Relaxed structures: P-3m1 CaZn2P2(0001) on Fm-3m MgO(100)

3 cells of CaZn2P2(0001) on 5 of MgO(100), with [11-20] along [001]; the film is strained by +4.5% and +0.6% in the plane and −1.3% along its normal. The learned potential PET-MAD placed the film on the substrate, for up to three pairs of terminations. DFT then relaxed up to 6 Å on each side of the interface, with the rest of the substrate held and the rest of the film rigid, and the same atoms of each slab alone.

The strained slab of P-3m1 CaZn2P2(0001) alone (12 Ca, 24 P and 24 Zn atoms), relaxed in r2SCAN+rVV10:
60
Lattice="2.9591 2.9591 0 -8.8772 5.9181 0 0 0 38.4" pbc="T T F"
Zn 1.47 1.491 6.951
Zn -2.475 2.478 6.951
Zn -3.462 6.423 6.951
P -0.818 0.822 7.273
P -1.804 4.767 7.273
P -5.75 5.753 7.273
Ca -0.175 3.137 9.156
Ca -4.121 4.124 9.156
Ca -5.107 8.069 9.156
P 1.473 1.489 10.917
P -2.472 2.476 10.917
P -3.459 6.421 10.917
Zn -0.815 0.82 11.595
Zn -1.802 4.765 11.595
Zn -5.747 5.752 11.595
Zn 1.469 1.496 13.408
Zn -2.476 2.483 13.408
Zn -3.462 6.428 13.408
P -0.822 0.829 14.087
P -1.809 4.774 14.087
P -5.754 5.761 14.087
Ca -0.166 3.131 15.852
Ca -4.111 4.117 15.852
Ca -5.097 8.063 15.852
P 1.478 1.488 17.617
P -2.467 2.474 17.617
P -3.454 6.42 17.617
Zn -0.815 0.82 18.296
Zn -1.802 4.765 18.296
Zn -5.747 5.752 18.296
Zn 1.469 1.496 20.109
Zn -2.476 2.483 20.109
Zn -3.462 6.428 20.109
P -0.822 0.829 20.788
P -1.809 4.774 20.788
P -5.754 5.761 20.788
Ca -0.166 3.131 22.553
Ca -4.111 4.117 22.553
Ca -5.097 8.063 22.553
P 1.478 1.488 24.318
P -2.467 2.474 24.318
P -3.454 6.42 24.318
Zn -0.815 0.82 24.997
Zn -1.802 4.765 24.997
Zn -5.747 5.752 24.997
Zn 1.469 1.496 26.81
Zn -2.476 2.483 26.81
Zn -3.462 6.428 26.81
P -0.818 0.825 27.487
P -1.805 4.77 27.487
P -5.75 5.756 27.487
Ca -0.154 3.126 29.231
Ca -4.1 4.112 29.231
Ca -5.086 8.057 29.231
P 1.472 1.49 31.12
P -2.473 2.476 31.12
P -3.459 6.421 31.12
Zn -0.817 0.823 31.442
Zn -1.803 4.768 31.442
Zn -5.749 5.754 31.442
